Relaxed structures: Fd-3m ZnGa2O4(110) on Fd-3m CoCr2O4(110)

1 cell of ZnGa2O4(110) on 1 of CoCr2O4(110), with [1-10] along [1-10]; the film is strained by −0.2% and −0.2% in the plane and +0.2% along its normal. The learned potential PET-MAD placed the film on the substrate, for up to three pairs of terminations. DFT then relaxed up to 6 Å on each side of the interface, with the rest of the substrate held and the rest of the film rigid, and the same atoms of each slab alone.

The interface (14 Co, 28 Cr, 28 Ga, 112 O and 14 Zn atoms), relaxed in r2SCAN+rVV10:
196
Lattice="5.8707 0 0 0 8.3025 0 0 0 56" pbc="T T F"
O 2.947 0.71 7.198
O 2.936 5.435 7.584
Cr 2.939 7.324 7.624
Co 2.937 2.014 8.6
O 1.422 3.236 8.912
O 4.452 3.236 8.914
Cr 1.599 5.065 8.988
Cr 4.272 5.063 8.991
O 1.546 7.075 8.954
O 4.326 7.072 8.959
Co 0 8.095 9.21
O 0.002 5.113 10.099
Cr 0.003 3.056 10.177
O 2.934 5.313 10.36
Cr 2.935 7.27 10.444
O 2.935 0.911 10.477
O 0 1.134 10.493
Cr 1.482 1.072 11.834
Cr 4.389 1.073 11.833
O 1.306 3.016 11.815
O 4.564 3.016 11.815
Co 0 6.178 11.808
O 1.574 7.364 11.848
O 4.295 7.364 11.849
Co 2.935 4.059 11.883
O 2.935 0.947 13.168
O 0 1.129 13.168
Cr 0 3.113 13.296
Cr 2.935 7.265 13.296
O 0 5.098 13.425
O 2.935 5.28 13.425
Co 0 0 14.764
Co 2.935 2.076 14.764
O 1.339 3.204 14.764
O 4.532 3.204 14.764
Cr 1.468 5.189 14.764
Cr 4.403 5.189 14.764
O 1.596 7.174 14.764
O 4.275 7.174 14.764
O 0 5.098 16.103
O 2.935 5.28 16.103
Cr 0 3.113 16.232
Cr 2.935 7.265 16.232
O 2.935 0.947 16.36
O 0 1.129 16.36
Cr 1.468 1.038 17.699
Cr 4.403 1.038 17.699
O 1.339 3.023 17.699
O 4.532 3.023 17.699
Co 2.935 4.151 17.699
Co 0 6.227 17.699
O 1.596 7.356 17.699
O 4.275 7.356 17.699
O 2.935 0.947 19.039
O 0 1.129 19.039
Cr 0 3.113 19.167
Cr 2.935 7.265 19.167
O 0 5.098 19.296
O 2.935 5.28 19.296
Co 0 0 20.635
Co 2.935 2.076 20.635
O 1.339 3.204 20.635
O 4.532 3.204 20.635
Cr 1.468 5.189 20.635
Cr 4.403 5.189 20.635
O 1.596 7.174 20.635
O 4.275 7.174 20.635
O 0 5.098 21.974
O 2.935 5.28 21.974
Cr 0 3.113 22.103
Cr 2.935 7.265 22.103
O 2.935 0.947 22.231
O 0 1.129 22.231
Cr 1.467 1.038 23.566
Cr 4.403 1.038 23.566
O 1.333 3.019 23.57
O 4.538 3.019 23.57
Co 2.935 4.149 23.572
Co 0 6.229 23.571
O 1.601 7.359 23.569
O 4.269 7.359 23.57
O 2.935 0.944 24.9
O 0 1.13 24.901
Cr 5.87 3.112 25.039
Cr 2.935 7.265 25.035
O 5.87 5.096 25.172
O 2.934 5.285 25.17
Co 2.934 2.076 26.498
O 1.332 3.208 26.507
O 4.536 3.208 26.506
Cr 1.468 5.187 26.502
Cr 4.401 5.187 26.502
O 1.602 7.17 26.504
O 4.266 7.17 26.505
Co 5.87 8.294 26.496
O 5.87 5.092 27.843
O 2.934 5.29 27.839
Ga 5.869 3.115 27.98
Cr 2.934 7.273 27.969
O 2.934 0.948 28.11
O 5.869 1.133 28.108
Ga 1.465 1.038 29.446
Ga 4.403 1.039 29.446
O 1.332 3.021 29.445
O 4.535 3.021 29.445
Zn 2.933 4.157 29.442
Zn 5.869 6.227 29.442
O 1.598 7.363 29.449
O 4.269 7.363 29.45
O 2.934 0.945 30.778
O 5.869 1.137 30.781
Ga 5.869 3.116 30.915
Ga 2.933 7.266 30.913
O 5.869 5.096 31.049
O 2.933 5.285 31.049
Zn 5.868 0.002 32.383
Zn 2.933 2.076 32.383
O 1.331 3.211 32.384
O 4.535 3.21 32.383
Ga 1.465 5.192 32.383
Ga 4.401 5.191 32.383
O 1.6 7.171 32.384
O 4.266 7.171 32.384
O 5.868 5.093 33.718
O 2.933 5.288 33.718
Ga 5.868 3.115 33.851
Ga 2.933 7.267 33.853
O 2.933 0.943 33.985
O 5.869 1.136 33.985
Ga 1.465 1.039 35.327
Ga 4.401 1.04 35.327
O 1.332 3.018 35.327
O 4.533 3.018 35.327
Zn 2.933 4.156 35.325
Zn 5.868 6.224 35.327
O 1.598 7.362 35.327
O 4.269 7.363 35.327
O 2.933 0.942 36.668
O 5.869 1.137 36.668
Ga 5.868 3.116 36.803
Ga 2.933 7.266 36.801
O 5.868 5.094 36.935
O 2.933 5.287 36.935
Zn 5.868 0.004 38.275
Zn 2.933 2.073 38.277
O 1.333 3.212 38.277
O 4.533 3.211 38.276
Ga 1.466 5.191 38.276
Ga 4.4 5.191 38.276
O 1.598 7.169 38.277
O 4.267 7.169 38.277
O 5.868 5.093 39.618
O 2.933 5.288 39.617
Ga 5.868 3.115 39.751
Ga 2.933 7.267 39.753
O 2.933 0.943 39.885
O 5.869 1.136 39.885
Ga 1.465 1.039 41.226
Ga 4.401 1.04 41.226
O 1.332 3.018 41.227
O 4.533 3.018 41.227
Zn 2.933 4.156 41.225
Zn 5.868 6.224 41.227
O 1.598 7.362 41.226
O 4.269 7.363 41.227
O 2.933 0.942 42.568
O 5.869 1.137 42.567
Ga 5.868 3.116 42.703
Ga 2.933 7.266 42.7
O 5.868 5.094 42.835
O 2.933 5.287 42.835
O 1.36 3.214 44.149
O 4.506 3.215 44.149
Zn 5.868 8.218 44.109
Zn 2.933 2.025 44.184
Ga 1.451 5.227 44.168
Ga 4.415 5.227 44.168
O 1.624 7.17 44.182
O 4.241 7.17 44.182
O 5.868 5.061 45.522
O 2.933 5.29 45.507
O 5.868 1.163 45.638
Ga 5.868 3.119 45.553
Ga 2.933 7.212 45.821
O 2.935 0.962 45.896
Zn 2.934 3.945 46.785
Ga 1.335 0.915 47.008
Ga 4.533 0.915 47.011
O 1.39 2.923 47.039
O 4.479 2.924 47.042
O 1.512 7.389 47.084
O 4.355 7.39 47.084
Zn 5.87 6.169 47.406
O -0.001 1.286 48.416
Ga 0.002 3.175 48.372
O 5.869 4.862 48.801

The strained slab of Fd-3m ZnGa2O4(110) alone (28 Ga, 56 O and 14 Zn atoms), relaxed in r2SCAN+rVV10:
98
Lattice="5.8707 0 0 0 8.3025 0 0 0 34.56" pbc="T T F"
O 0.002 4.861 6.759
O 5.869 1.284 7.135
Ga 5.87 3.174 7.183
Zn 5.869 6.157 8.164
Ga 1.333 0.911 8.543
Ga 4.533 0.911 8.542
O 1.383 2.927 8.518
O 4.484 2.928 8.516
O 1.509 7.385 8.482
O 4.358 7.384 8.481
Zn 2.933 3.938 8.775
O 2.933 0.963 9.656
Ga 2.933 7.211 9.737
O 5.868 1.162 9.914
Ga 5.868 3.118 10.002
O 5.869 5.065 10.035
O 2.933 5.287 10.051
Zn 2.933 2.027 11.369
O 1.358 3.215 11.407
O 4.508 3.215 11.407
Ga 1.452 5.227 11.388
Ga 4.414 5.227 11.388
O 1.624 7.171 11.376
O 4.242 7.171 11.376
Zn 5.868 8.223 11.441
O 5.868 5.094 12.72
O 2.933 5.289 12.72
Ga 5.868 3.116 12.853
Ga 2.933 7.268 12.855
O 2.933 0.943 12.987
O 5.869 1.137 12.987
Ga 1.465 1.04 14.329
Ga 4.401 1.04 14.329
O 1.332 3.018 14.329
O 4.533 3.018 14.329
Zn 2.932 4.156 14.328
Zn 5.868 6.225 14.329
O 1.597 7.363 14.329
O 4.269 7.364 14.329
O 2.933 0.943 15.67
O 5.868 1.138 15.67
Ga 5.868 3.116 15.805
Ga 2.933 7.267 15.803
O 5.868 5.095 15.937
O 2.933 5.288 15.937
Zn 5.868 0.005 17.277
Zn 2.933 2.073 17.279
O 1.333 3.213 17.279
O 4.533 3.212 17.279
Ga 1.466 5.192 17.279
Ga 4.4 5.191 17.278
O 1.597 7.17 17.279
O 4.267 7.17 17.279
O 5.868 5.094 18.62
O 2.933 5.289 18.619
Ga 5.868 3.116 18.752
Ga 2.933 7.268 18.755
O 2.933 0.943 18.887
O 5.869 1.137 18.887
Ga 1.465 1.04 20.228
Ga 4.401 1.04 20.229
O 1.332 3.018 20.229
O 4.533 3.018 20.229
Zn 2.932 4.156 20.227
Zn 5.868 6.225 20.229
O 1.597 7.363 20.228
O 4.269 7.364 20.229
O 2.933 0.943 21.57
O 5.868 1.138 21.569
Ga 5.868 3.116 21.704
Ga 2.933 7.267 21.702
O 5.868 5.095 21.837
O 2.933 5.288 21.837
Zn 5.867 8.219 23.111
Zn 2.933 2.026 23.186
O 1.36 3.215 23.151
O 4.506 3.215 23.151
Ga 1.451 5.228 23.17
Ga 4.414 5.228 23.17
O 1.624 7.171 23.184
O 4.24 7.171 23.184
O 5.868 5.062 24.524
O 2.933 5.291 24.509
O 5.868 1.164 24.64
Ga 5.868 3.119 24.555
Ga 2.933 7.213 24.823
O 2.935 0.963 24.898
Zn 2.934 3.946 25.787
Ga 1.335 0.916 26.01
Ga 4.532 0.916 26.013
O 1.39 2.924 26.041
O 4.479 2.924 26.044
O 1.512 7.39 26.086
O 4.355 7.391 26.086
Zn 5.869 6.17 26.408
O 5.87 1.287 27.419
Ga 0.001 3.176 27.375
O 5.869 4.863 27.803
